Relaxed structures from a DFT study of interstitial H in amorphous In-Ga-Sn-Zn oxide (In:Ga:Sn:Zn = 2:1:1:2)

They can include metastable forms and reference structures, such as a clean host or a free molecule. Learned potentials proposed many of the starting structures, and made any amorphous part.

A periodic cell (Ga10HIn20O85Sn10Zn20, charge +1), relaxed in r2SCAN:
146
Lattice="12.0688 0 0 0 12.0688 0 0 0 12.0688" pbc="T T T"
O 3.56 8.924 0.04
In 1.013 11.89 0.223
O 4.737 1.762 0.323
O 5.577 4.296 0.442
O 5.528 11.18 0.711
O 0.501 1.843 0.838
O 9.551 1.962 0.817
O 2.475 4.194 0.793
Ga 0.648 8.038 0.818
O 7.539 8.927 0.845
O 10.84 11.712 0.875
O 0.971 9.863 0.972
O 8.936 4.572 1.226
Zn 5.92 7.832 1.262
O 4.015 6.429 1.429
O 2.932 11.684 1.429
O 9.918 9.014 1.805
Zn 1.712 2.897 1.939
O 11.949 6.735 1.898
Sn 3.04 9.615 1.871
Sn 10.979 1.288 2.098
In 10.819 4.995 2.072
Ga 5.229 5.154 2.058
O 6.785 6.202 2.161
In 5.158 1.827 2.329
In 2.048 5.879 2.31
Zn 11.537 10.391 2.261
O 1.976 8 2.434
Zn 8.547 3.196 2.515
Ga 8.252 9.334 2.535
O 4.94 9.015 2.614
Zn 5.66 10.845 2.634
O 0.354 0.061 2.851
O 0.668 4.297 2.932
O 7.594 10.994 2.898
O 7.215 1.889 2.974
O 2.987 2.154 3.129
Zn 10.868 7.854 3.114
O 10.583 2.965 3.157
O 5.245 3.713 3.212
In 2.298 0.208 3.619
O 4.79 0.208 3.601
O 9.864 6.304 3.607
O 9.787 0.413 3.832
O 2.595 10.231 3.76
Ga 7.873 0.452 3.866
O 3.317 5.185 3.855
O 7.637 8.338 3.932
H 10.077 11.561 3.916
Sn 7.814 6.289 3.972
O 11.604 9.407 4.006
O 8.131 4.237 4.243
Ga 3.565 3.423 4.396
Ga 0.075 3.543 4.531
In 1.531 8.641 4.598
O 0.903 6.636 4.704
In 5.326 8.424 4.708
Zn 6.48 3.241 4.75
O 5.964 6.414 4.84
O 0.356 1.794 5.022
Zn 11.169 6.337 5.339
O 3.43 7.818 5.427
Ga 5.059 0.301 5.484
O 7.043 0.454 5.472
O 4.78 2.433 5.479
O 1.941 3.673 5.59
O 5.438 10.347 5.556
O 2.745 0.393 5.685
Zn 10.712 1.203 5.708
O 10.979 4.453 5.664
In 2.576 5.83 5.705
Zn 10.843 9.896 5.783
O 8.454 6.199 6.018
Zn 7.28 10.568 6.041
Sn 8.991 4.152 6.214
O 9.177 2.144 6.267
O 8.966 9.805 6.343
O 10.979 7.923 6.435
O 11.418 11.619 6.404
O 6.865 3.932 6.614
Sn 1.616 1.855 6.686
O 1.496 9.245 6.727
Zn 8.937 7.896 6.756
In 6.126 5.905 6.904
Zn 2.417 10.953 6.909
O 4.098 5.078 7.16
O 4.892 0.563 7.345
O 5.598 7.887 7.392
In 3.519 8.103 7.547
Zn 8.246 1.045 7.611
In 5.145 2.735 7.671
O 1.822 6.65 7.678
O 11.908 1.976 7.772
O 2.913 2.65 8.048
Sn 0.228 8.129 7.98
O 7.332 11.286 7.967
O 1.636 0.181 8.155
O 9.48 4.466 8.194
O 3.733 10.184 8.242
Sn 11.664 11.996 8.378
O 11.134 9.884 8.511
O 7.075 2.181 8.611
In 2.563 4.76 8.633
O 8.297 8.191 8.603
Sn 5.464 11.199 8.629
Zn 11.04 3.447 8.688
In 8.984 10.151 8.7
O 9.695 0.18 8.859
O 7.039 5.829 8.859
Zn 7.712 4.015 9.025
O 11.065 6.894 9.035
Zn 9.095 6.508 9.3
Zn 2.924 1.075 9.463
O 0.624 4.476 9.518
In 6.277 7.734 9.482
O 3.909 7.811 9.651
O 1.132 8.787 9.688
O 5.02 3.148 9.855
O 6.071 9.802 9.985
O 4.925 0.358 10.129
In 2.929 9.636 10.2
O 10.681 2.503 10.493
O 3.408 5.214 10.468
Zn 11.562 9.69 10.483
O 11.847 11.704 10.468
In 6.533 1.943 10.667
In 12.015 6.224 10.714
O 2.425 2.306 10.871
O 9.166 9.96 10.912
O 2.634 11.573 10.906
O 7.937 3.688 10.959
In 9.89 0.487 11.13
O 7.806 0.42 11.199
In 0.581 3.156 11.21
O 8.742 6.759 11.266
Sn 3.933 3.563 11.526
Sn 3.728 6.904 11.501
O 5.802 7.028 11.487
O 11.237 8.143 11.648
In 7.142 10.579 11.618
Ga 9.598 3.519 11.792
O 1.646 6.86 11.835
Ga 4.16 0.005 11.947
O 11.289 4.634 12
Zn 7.33 5.457 12.001
Ga 9.334 8.365 12.001

A periodic cell (Ga10HIn20O85Sn10Zn20, charge +1), relaxed in HSE06:
146
Lattice="12.0688 0 0 0 12.0688 0 0 0 12.0688" pbc="T T T"
O 3.529 8.924 0.047
In 1.008 11.866 0.24
O 4.723 1.766 0.342
O 5.621 4.305 0.406
O 5.527 11.178 0.69
O 0.516 1.837 0.816
O 9.578 1.927 0.776
Ga 0.658 8.017 0.815
O 7.53 8.936 0.833
O 2.652 4.203 0.915
O 10.865 11.707 0.878
O 0.97 9.843 0.991
O 8.962 4.55 1.207
Zn 5.921 7.821 1.265
O 4.056 6.458 1.429
O 2.931 11.66 1.439
O 9.909 9.013 1.794
Zn 1.725 2.898 1.91
O 11.96 6.719 1.893
Sn 3.027 9.603 1.88
Ga 5.248 5.144 2.014
Sn 10.993 1.293 2.076
In 10.837 4.986 2.056
O 6.793 6.197 2.182
In 5.136 1.839 2.345
In 2.093 5.87 2.339
Zn 11.554 10.394 2.284
O 1.985 7.978 2.44
Zn 8.553 3.213 2.533
Ga 8.246 9.336 2.517
O 4.924 9.028 2.619
Zn 5.66 10.851 2.61
O 0.36 0.082 2.847
O 7.206 1.895 2.936
O 0.682 4.296 2.928
O 7.594 10.994 2.88
O 10.587 2.97 3.106
Zn 10.864 7.848 3.085
O 2.969 2.141 3.151
O 5.219 3.725 3.191
In 2.295 0.198 3.632
O 4.795 0.211 3.605
O 9.863 6.297 3.585
O 9.78 0.433 3.801
Ga 7.869 0.464 3.819
O 2.564 10.221 3.755
O 3.308 5.189 3.912
O 7.646 8.34 3.912
H 10.068 11.588 3.896
Sn 7.823 6.307 3.98
O 11.602 9.389 4.011
O 8.115 4.251 4.245
Ga 3.538 3.418 4.407
Ga 0.099 3.559 4.536
In 1.526 8.633 4.612
Zn 6.442 3.309 4.749
O 0.902 6.641 4.737
In 5.302 8.422 4.692
O 5.992 6.45 4.876
O 0.332 1.814 5.034
Zn 11.154 6.336 5.34
O 7.069 0.432 5.438
Ga 5.118 0.272 5.468
O 4.779 2.451 5.478
O 3.428 7.822 5.452
O 5.46 10.327 5.537
O 1.925 3.669 5.608
O 10.962 4.447 5.639
O 2.684 0.396 5.696
Zn 10.699 1.21 5.708
In 2.563 5.837 5.739
Zn 10.851 9.888 5.799
O 8.495 6.201 5.997
Zn 7.299 10.562 6.037
Sn 8.981 4.161 6.202
O 9.17 2.162 6.28
O 8.975 9.793 6.359
O 11.396 11.626 6.421
O 10.994 7.916 6.461
O 6.861 3.962 6.618
Sn 1.595 1.849 6.689
O 1.489 9.243 6.736
Zn 8.952 7.888 6.775
In 6.099 5.91 6.925
Zn 2.402 10.96 6.934
O 4.08 5.076 7.179
O 4.904 0.544 7.314
O 5.572 7.871 7.436
Zn 8.248 1.05 7.624
In 3.509 8.111 7.568
In 5.125 2.715 7.661
O 1.828 6.657 7.702
O 11.91 1.966 7.781
O 2.903 2.642 8.04
Sn 0.235 8.129 7.994
O 7.323 11.283 7.966
O 1.615 0.184 8.178
O 9.471 4.471 8.169
O 3.736 10.19 8.257
Sn 11.654 11.99 8.384
O 11.128 9.885 8.514
O 7.047 2.187 8.59
O 8.295 8.2 8.614
Sn 5.461 11.204 8.629
Zn 11.03 3.455 8.651
In 2.572 4.752 8.658
In 8.982 10.152 8.693
O 9.693 0.167 8.864
O 7.036 5.842 8.86
Zn 7.707 4.023 9.004
O 11.087 6.895 9.059
Zn 9.1 6.533 9.323
Zn 2.909 1.095 9.483
O 0.628 4.468 9.508
In 6.27 7.741 9.486
O 3.884 7.828 9.668
O 1.135 8.818 9.68
O 5.01 3.129 9.859
O 6.077 9.81 9.971
O 4.914 0.358 10.118
In 2.923 9.649 10.212
O 10.662 2.492 10.459
O 3.411 5.215 10.488
Zn 11.556 9.683 10.48
O 11.838 11.71 10.472
In 6.539 1.938 10.641
In 12.025 6.2 10.723
O 2.418 2.363 10.876
O 7.949 3.666 10.933
O 9.164 9.962 10.91
O 2.628 11.585 10.926
In 9.884 0.464 11.132
In 0.528 3.091 11.143
O 7.799 0.413 11.179
O 8.749 6.765 11.28
Sn 3.956 3.571 11.535
Sn 3.728 6.914 11.503
O 5.789 7.047 11.471
In 7.135 10.576 11.604
O 11.245 8.133 11.652
Ga 9.595 3.494 11.783
O 1.65 6.846 11.825
Ga 4.156 0.012 11.958
O 11.314 4.599 11.985
Zn 7.351 5.444 11.979
Ga 9.342 8.373 12.004

A periodic cell (Ga10HIn20O85Sn10Zn20, charge -1), relaxed in r2SCAN:
146
Lattice="12.0688 0 0 0 12.0688 0 0 0 12.0688" pbc="T T T"
O 4.73 1.72 0.242
In 0.99 11.917 0.293
O 5.385 4.248 0.49
O 2.259 4.145 0.618
O 5.537 11.163 0.647
O 9.53 1.954 0.804
O 7.507 8.843 0.847
O 0.459 1.876 0.875
Ga 0.543 8.098 0.868
O 10.824 11.692 0.889
O 0.924 9.895 1.015
O 8.773 4.541 1.153
O 3.991 6.547 1.236
Zn 5.819 7.764 1.201
O 2.964 11.667 1.415
Sn 3.008 9.598 1.836
O 9.903 8.992 1.869
Zn 1.689 2.937 2.022
In 10.652 5.098 1.977
In 1.9 5.904 2.046
O 11.877 6.786 1.975
Sn 10.92 1.251 2.131
Ga 4.995 5.124 2.099
O 6.591 6.138 2.174
In 5.189 1.807 2.261
O 1.946 8.002 2.424
Zn 11.46 10.436 2.388
Zn 8.447 3.178 2.454
Ga 8.223 9.262 2.543
O 4.92 9.024 2.561
Zn 5.656 10.848 2.558
O 0.425 0.102 2.822
O 7.58 10.933 2.834
O 7.237 1.772 2.874
O 0.586 4.34 2.9
O 3.055 2.144 3.073
O 10.462 3.051 3.062
O 3.429 5.13 3.202
O 5.346 3.617 3.292
O 9.557 6.359 3.305
Zn 10.768 7.789 3.33
In 2.375 0.196 3.616
O 4.815 0.178 3.585
Ga 8.075 0.384 3.732
O 9.896 0.418 3.725
O 2.605 10.212 3.745
Sn 7.654 6.221 3.928
O 7.504 8.295 3.934
O 11.658 9.323 4.033
O 8.098 4.198 4.25
Ga 3.732 3.319 4.424
Ga 11.747 3.628 4.355
In 5.406 8.521 4.648
In 1.572 8.583 4.609
Zn 6.597 3.083 4.788
O 5.758 6.37 4.847
O 1.356 6.486 4.753
O 0.331 2.077 5.047
In 3.366 5.866 5.168
Ga 5.353 0.239 5.415
O 7.3 0.401 5.399
O 3.54 7.976 5.403
Zn 10.664 1.119 5.45
O 5.014 2.199 5.492
O 10.846 4.693 5.534
O 5.638 10.368 5.522
O 2.519 0.459 5.692
Zn 10.981 9.975 5.747
H 2 4.144 5.954
O 8.29 6.217 5.988
Zn 7.496 10.515 5.983
Zn 0.078 6.039 6.103
Sn 8.981 4.219 6.215
O 9.289 2.221 6.286
O 9.139 9.704 6.317
O 11.141 7.739 6.432
O 11.425 11.72 6.419
O 1.288 4.117 6.641
O 6.851 3.931 6.684
Zn 9.165 7.781 6.71
O 1.362 9.35 6.653
Sn 1.5 1.887 6.761
In 6.206 5.948 6.946
Zn 2.413 10.969 6.877
O 4.027 5.579 7.21
O 4.921 0.388 7.255
O 5.675 7.941 7.428
In 3.548 7.871 7.544
Zn 8.344 1.023 7.557
In 5.197 2.51 7.674
O 1.633 6.789 7.783
O 11.91 1.971 7.94
O 7.367 11.212 7.905
O 3.025 2.614 7.959
Sn 0.214 8.258 8.045
O 1.62 0.151 8.191
O 9.471 4.503 8.204
O 3.713 10.091 8.172
In 2.403 4.805 8.449
Sn 11.641 12.027 8.411
O 8.358 8.133 8.535
O 11.114 9.939 8.531
Sn 5.481 11.055 8.549
O 7.107 2.064 8.594
Zn 11.009 3.465 8.748
In 8.979 10.1 8.695
O 9.665 0.162 8.877
O 7.068 5.79 8.897
Zn 7.669 3.946 8.984
O 11.025 6.97 9.071
Zn 9.1 6.465 9.319
Zn 2.916 1.029 9.433
In 6.355 7.716 9.474
O 0.556 4.496 9.566
O 3.881 7.852 9.632
O 5.052 3.111 9.818
O 1.058 8.877 9.794
O 4.906 0.262 10.034
O 6.149 9.763 9.965
In 2.892 9.684 10.142
O 3.327 5.204 10.34
O 10.648 2.528 10.519
O 11.814 11.742 10.504
Zn 11.481 9.752 10.569
In 6.501 1.856 10.656
In 11.983 6.255 10.706
O 2.383 2.288 10.781
O 7.852 3.63 10.927
O 9.165 9.899 10.918
O 2.587 11.594 10.915
O 7.808 0.38 11.215
In 9.887 0.519 11.153
In 0.588 3.221 11.287
O 8.715 6.725 11.277
Sn 3.86 3.549 11.414
Sn 3.684 6.906 11.384
O 5.807 6.957 11.395
In 7.172 10.532 11.628
O 11.184 8.148 11.683
Ga 9.524 3.506 11.765
O 1.566 6.856 11.906
Ga 4.144 12.034 11.904
O 11.181 4.688 11.991
Zn 7.227 5.424 11.981
Ga 9.3 8.312 12.047
O 3.52 8.96 12.043

A periodic cell (Ga10HIn20O85Sn10Zn20, charge -1), relaxed in HSE06:
146
Lattice="12.0688 0 0 0 12.0688 0 0 0 12.0688" pbc="T T T"
O 4.725 1.714 0.261
In 0.99 11.908 0.289
O 5.364 4.241 0.505
O 2.265 4.145 0.619
O 5.536 11.151 0.626
O 9.543 1.936 0.794
O 7.497 8.856 0.829
O 0.474 1.866 0.873
Ga 0.551 8.098 0.857
O 10.851 11.697 0.887
O 0.924 9.894 1.022
O 8.785 4.527 1.142
O 3.996 6.551 1.215
Zn 5.818 7.759 1.195
O 2.959 11.65 1.417
Sn 2.999 9.592 1.833
O 9.888 8.992 1.853
Zn 1.697 2.942 2.027
In 10.654 5.102 1.962
In 1.911 5.907 2.028
O 11.884 6.778 1.953
Sn 10.93 1.253 2.118
Ga 4.985 5.13 2.107
O 6.584 6.133 2.187
In 5.177 1.82 2.275
O 1.944 7.998 2.416
Zn 11.485 10.447 2.406
Zn 8.455 3.186 2.472
Ga 8.211 9.266 2.522
Zn 5.656 10.854 2.54
O 4.905 9.031 2.556
O 0.423 0.123 2.841
O 7.582 10.936 2.819
O 7.227 1.782 2.857
O 0.591 4.352 2.898
O 10.481 3.058 3.03
O 3.047 2.135 3.093
O 3.432 5.18 3.203
O 5.315 3.617 3.307
O 9.551 6.356 3.284
Zn 10.765 7.793 3.289
In 2.372 0.189 3.625
O 4.822 0.182 3.582
Ga 8.069 0.392 3.703
O 9.886 0.453 3.7
O 2.59 10.207 3.733
Sn 7.659 6.232 3.929
O 7.498 8.294 3.907
O 11.655 9.309 4.035
O 8.091 4.212 4.249
Ga 11.745 3.631 4.337
Ga 3.72 3.302 4.46
In 5.39 8.512 4.62
In 1.574 8.584 4.612
Zn 6.577 3.12 4.798
O 1.353 6.504 4.782
O 5.779 6.391 4.859
O 0.321 2.104 5.071
In 3.343 5.862 5.176
Ga 5.384 0.222 5.403
O 7.314 0.376 5.376
Zn 10.655 1.128 5.441
O 3.542 7.974 5.426
O 5.027 2.183 5.508
O 10.83 4.683 5.512
O 5.656 10.345 5.491
O 2.476 0.462 5.697
Zn 11.021 9.963 5.779
H 1.976 4.147 5.994
O 8.3 6.216 5.977
Zn 7.508 10.504 5.979
Zn 0.042 6.036 6.084
Sn 8.976 4.222 6.211
O 9.273 2.231 6.279
O 9.154 9.697 6.323
O 11.394 11.736 6.434
O 11.143 7.715 6.471
O 1.28 9.385 6.62
O 6.863 3.946 6.684
O 1.278 4.129 6.684
Zn 9.168 7.78 6.718
Sn 1.484 1.886 6.772
In 6.213 5.949 6.946
Zn 2.392 10.964 6.891
O 4.928 0.355 7.239
O 4.028 5.585 7.21
O 5.689 7.922 7.465
Zn 8.345 1.027 7.564
In 3.586 7.847 7.564
In 5.177 2.468 7.678
O 1.672 6.828 7.819
O 11.91 1.963 7.949
O 3.019 2.603 7.949
O 7.36 11.197 7.905
Sn 0.226 8.257 8.054
O 1.603 0.151 8.199
O 9.477 4.492 8.19
O 3.713 10.08 8.178
Sn 11.631 12.027 8.412
In 2.405 4.822 8.457
O 8.372 8.138 8.549
O 11.111 9.939 8.527
O 7.085 2.064 8.582
Sn 5.478 11.043 8.55
In 8.984 10.102 8.683
Zn 11.021 3.468 8.758
O 9.663 0.159 8.882
O 7.082 5.795 8.889
Zn 7.671 3.947 8.974
O 11.054 6.967 9.092
Zn 9.118 6.477 9.332
Zn 2.896 1.029 9.444
In 6.382 7.711 9.484
O 0.572 4.497 9.586
O 3.879 7.86 9.649
O 5.043 3.083 9.829
O 1.062 8.915 9.778
O 4.909 0.249 10.027
O 6.156 9.757 9.954
In 2.894 9.682 10.149
O 3.343 5.199 10.342
O 10.658 2.527 10.528
O 11.807 11.749 10.498
In 6.504 1.846 10.643
Zn 11.475 9.754 10.557
In 11.989 6.245 10.721
O 2.386 2.3 10.787
O 7.856 3.614 10.919
O 9.159 9.902 10.91
O 2.591 11.59 10.925
O 7.812 0.38 11.209
In 9.892 0.516 11.153
In 0.593 3.219 11.297
O 8.724 6.736 11.286
Sn 3.863 3.545 11.417
Sn 3.692 6.903 11.377
O 5.81 6.949 11.384
In 7.167 10.536 11.608
O 11.191 8.153 11.681
Ga 9.523 3.488 11.766
O 1.571 6.859 11.892
Ga 4.143 12.035 11.912
O 11.187 4.681 11.991
Zn 7.24 5.421 11.978
Ga 9.307 8.327 12.043
O 3.503 8.956 12.046

A periodic cell (Ga10HIn20O85Sn10Zn20, charge -1), relaxed in r2SCAN:
146
Lattice="12.0688 0 0 0 12.0688 0 0 0 12.0688" pbc="T T T"
Zn 7.417 5.573 0.043
O 3.586 8.884 0.012
O 4.757 1.618 0.227
In 1.018 11.871 0.296
O 5.544 11.033 0.634
O 0.463 1.787 0.707
O 2.178 4.131 0.718
Ga 0.618 8.073 0.799
O 7.549 8.846 0.828
O 9.63 2.032 0.855
O 5.176 3.991 0.926
O 10.786 11.726 0.932
O 0.994 9.847 0.954
O 8.852 4.656 1.232
Zn 5.898 7.789 1.281
O 3.968 6.432 1.398
O 3.021 11.607 1.402
O 9.91 9.008 1.807
O 11.878 6.824 1.878
Sn 3.059 9.569 1.862
In 10.753 5.087 2.038
Zn 1.536 2.913 2.069
Sn 11.051 1.317 2.197
In 5.206 2.041 2.218
In 1.97 5.883 2.195
O 6.673 6.13 2.204
Zn 11.449 10.432 2.321
Ga 5.019 5.185 2.399
Zn 8.507 3.244 2.525
O 1.97 7.991 2.45
Ga 8.234 9.31 2.522
O 4.972 9.014 2.604
Zn 5.639 10.91 2.581
O 7.247 1.838 2.71
O 0.522 11.998 2.704
O 7.572 10.963 2.843
O 3.098 2.224 3.021
O 0.56 4.504 3.014
H 0.48 2.123 3.098
O 10.431 3.162 3.133
Zn 10.836 7.882 3.164
In 2.439 0.221 3.526
O 4.803 0.292 3.535
O 5.384 3.704 3.533
Ga 8.04 0.476 3.64
O 9.809 6.334 3.626
O 9.871 0.497 3.732
O 3.387 5.159 3.659
O 2.704 10.22 3.768
O 7.619 8.306 3.922
Sn 7.769 6.245 3.992
O 11.64 9.394 4.022
O 8.113 4.202 4.34
Ga 3.664 3.349 4.428
Ga 11.841 3.535 4.41
In 1.568 8.671 4.588
O 0.945 6.672 4.743
In 5.373 8.477 4.717
O 5.913 6.419 4.832
Zn 6.599 3.014 4.929
O 7.138 0.597 5.267
O 0.165 1.986 5.274
Ga 5.189 0.334 5.396
Zn 11.222 6.363 5.356
O 3.468 7.819 5.397
Zn 10.543 1.06 5.53
O 5.572 10.413 5.494
O 2.606 0.444 5.637
O 4.819 2.325 5.595
O 2.166 3.653 5.578
In 2.627 5.805 5.6
O 10.925 4.525 5.724
Zn 10.859 9.973 5.73
Zn 7.413 10.747 5.964
O 8.372 6.212 6.061
Sn 8.976 4.181 6.304
O 9.001 9.83 6.323
O 9.246 2.186 6.443
O 10.967 7.95 6.421
O 11.384 11.669 6.46
Sn 1.602 1.915 6.699
O 6.856 3.906 6.734
Zn 8.938 7.924 6.716
O 1.498 9.269 6.699
In 6.126 5.903 6.895
Zn 2.444 10.972 6.856
O 4.054 5.28 7.17
O 4.927 0.456 7.276
O 5.636 7.915 7.372
In 3.541 8.007 7.529
O 1.793 6.67 7.671
Zn 8.372 1.096 7.799
In 5.157 2.592 7.766
O 7.387 11.317 7.939
O 12.054 2.014 8.028
Sn 0.24 8.15 7.95
O 2.962 2.666 8.065
O 1.678 0.139 8.152
O 3.751 10.109 8.197
O 9.436 4.519 8.297
Sn 11.7 12.043 8.418
O 11.165 9.899 8.52
In 2.566 4.779 8.632
O 8.328 8.179 8.582
Sn 5.499 11.113 8.562
O 7.073 2.148 8.714
Zn 11.01 3.463 8.72
In 9.022 10.144 8.688
O 9.729 0.173 8.944
O 6.997 5.826 8.862
O 11.084 6.907 9.003
Zn 7.625 4.023 9.126
Zn 9.129 6.486 9.258
Zn 2.888 1.002 9.479
O 0.635 4.511 9.545
In 6.306 7.707 9.485
O 3.958 7.76 9.653
O 1.152 8.754 9.682
O 5.029 3.158 9.948
O 6.136 9.763 9.948
O 4.92 0.277 10.042
In 2.947 9.601 10.166
O 10.599 2.569 10.495
O 3.396 5.166 10.512
Zn 11.609 9.723 10.477
O 11.867 11.707 10.502
In 12.011 6.248 10.695
In 6.486 1.883 10.758
O 2.389 2.271 10.824
O 9.166 9.936 10.9
O 2.627 11.514 10.905
O 7.819 3.722 11.071
O 7.834 0.414 11.249
In 9.934 0.545 11.224
In 0.564 3.195 11.244
O 8.786 6.774 11.228
Sn 3.738 6.871 11.499
O 5.841 6.901 11.513
Sn 3.818 3.48 11.586
O 11.241 8.17 11.607
In 7.2 10.544 11.603
Ga 9.548 3.551 11.812
O 1.631 6.85 11.865
Ga 4.183 11.957 11.906
O 11.212 4.697 11.985
Ga 9.359 8.368 11.992

A periodic cell (Ga10HIn20O85Sn10Zn20, charge -1), relaxed in HSE06:
146
Lattice="12.0688 0 0 0 12.0688 0 0 0 12.0688" pbc="T T T"
O 3.573 8.87 0.022
O 4.759 1.608 0.234
In 1.017 11.863 0.312
O 5.557 11.033 0.617
O 0.476 1.783 0.698
O 2.179 4.127 0.715
O 9.642 2.021 0.837
Ga 0.624 8.064 0.787
O 7.548 8.857 0.814
O 5.157 3.969 0.934
O 10.802 11.735 0.93
O 0.996 9.837 0.959
O 8.845 4.653 1.206
Zn 5.912 7.78 1.281
O 3.949 6.41 1.389
O 3.038 11.579 1.414
O 9.906 9.018 1.793
O 11.881 6.817 1.866
Sn 3.047 9.555 1.862
In 10.738 5.099 2.018
Zn 1.536 2.903 2.07
Sn 11.053 1.324 2.179
In 5.201 2.032 2.222
In 1.966 5.873 2.206
O 6.647 6.129 2.245
Zn 11.468 10.439 2.332
Ga 5.004 5.175 2.388
O 1.969 7.977 2.447
Zn 8.483 3.272 2.531
Ga 8.232 9.32 2.501
O 4.959 9.013 2.594
Zn 5.646 10.908 2.563
O 7.238 1.849 2.722
O 0.55 12.005 2.679
O 7.584 10.975 2.817
O 3.084 2.203 3.038
O 0.55 4.5 3.004
H 0.412 2.116 3.095
O 10.404 3.196 3.096
Zn 10.829 7.887 3.137
In 2.445 0.198 3.539
O 4.813 0.29 3.541
O 5.353 3.693 3.529
Ga 8.049 0.482 3.624
O 9.795 6.346 3.605
O 9.879 0.532 3.712
O 3.383 5.157 3.663
O 2.694 10.201 3.762
O 7.615 8.314 3.893
Sn 7.766 6.27 4.007
O 11.64 9.383 4.023
O 8.094 4.234 4.345
Ga 3.658 3.328 4.435
Ga 11.785 3.549 4.38
In 1.564 8.665 4.597
In 5.344 8.475 4.684
O 0.963 6.668 4.754
Zn 6.571 3.094 4.944
O 5.931 6.456 4.876
O 7.18 0.533 5.264
O 0.159 2.043 5.28
Ga 5.256 0.313 5.383
Zn 11.236 6.368 5.361
O 3.466 7.83 5.426
Zn 10.549 1.086 5.526
O 5.588 10.382 5.466
O 2.543 0.45 5.642
O 4.849 2.311 5.605
O 2.217 3.657 5.612
In 2.643 5.81 5.596
O 10.893 4.538 5.7
Zn 10.887 9.97 5.754
Zn 7.422 10.701 5.967
O 8.386 6.221 6.06
Sn 8.967 4.197 6.305
O 9.023 9.819 6.34
O 9.226 2.205 6.428
O 10.986 7.939 6.439
O 11.366 11.691 6.469
Sn 1.593 1.929 6.696
Zn 8.965 7.92 6.743
O 1.448 9.292 6.676
O 6.862 3.939 6.754
In 6.133 5.923 6.926
Zn 2.429 10.972 6.876
O 4.038 5.355 7.192
O 4.929 0.409 7.252
O 5.643 7.909 7.435
In 3.564 7.968 7.558
O 1.791 6.695 7.692
Zn 8.364 1.088 7.782
In 5.138 2.527 7.777
O 7.375 11.291 7.945
O 12.058 2.012 8.014
Sn 0.252 8.16 7.957
O 2.962 2.671 8.058
O 1.664 0.14 8.168
O 3.75 10.086 8.208
O 9.441 4.512 8.288
Sn 11.694 12.049 8.418
O 11.165 9.909 8.515
In 2.575 4.786 8.642
O 8.337 8.189 8.599
Sn 5.493 11.091 8.565
O 7.049 2.132 8.694
Zn 11.022 3.464 8.728
In 9.029 10.149 8.683
O 9.729 0.175 8.937
O 7.012 5.835 8.882
O 11.104 6.916 9.014
Zn 7.622 4.014 9.102
Zn 9.139 6.497 9.268
Zn 2.861 0.99 9.498
In 6.317 7.708 9.508
O 0.654 4.511 9.555
O 3.952 7.759 9.681
O 1.157 8.79 9.669
O 4.913 0.264 10.028
O 5.028 3.133 9.958
O 6.136 9.759 9.955
In 2.95 9.595 10.179
O 10.619 2.568 10.499
O 3.415 5.158 10.516
Zn 11.613 9.729 10.469
O 11.863 11.719 10.499
In 6.488 1.87 10.745
In 12.014 6.242 10.695
O 2.391 2.285 10.822
O 9.163 9.943 10.894
O 2.629 11.502 10.928
O 7.829 3.702 11.048
O 7.842 0.417 11.238
In 9.943 0.547 11.221
O 8.797 6.79 11.233
In 0.573 3.203 11.256
Sn 3.734 6.863 11.504
O 5.837 6.889 11.519
Sn 3.82 3.472 11.585
O 11.248 8.174 11.603
In 7.205 10.551 11.589
Ga 9.55 3.538 11.805
O 1.628 6.854 11.838
Ga 4.186 11.951 11.915
O 11.21 4.699 11.976
Ga 9.368 8.384 11.986
Zn 7.433 5.567 12.066
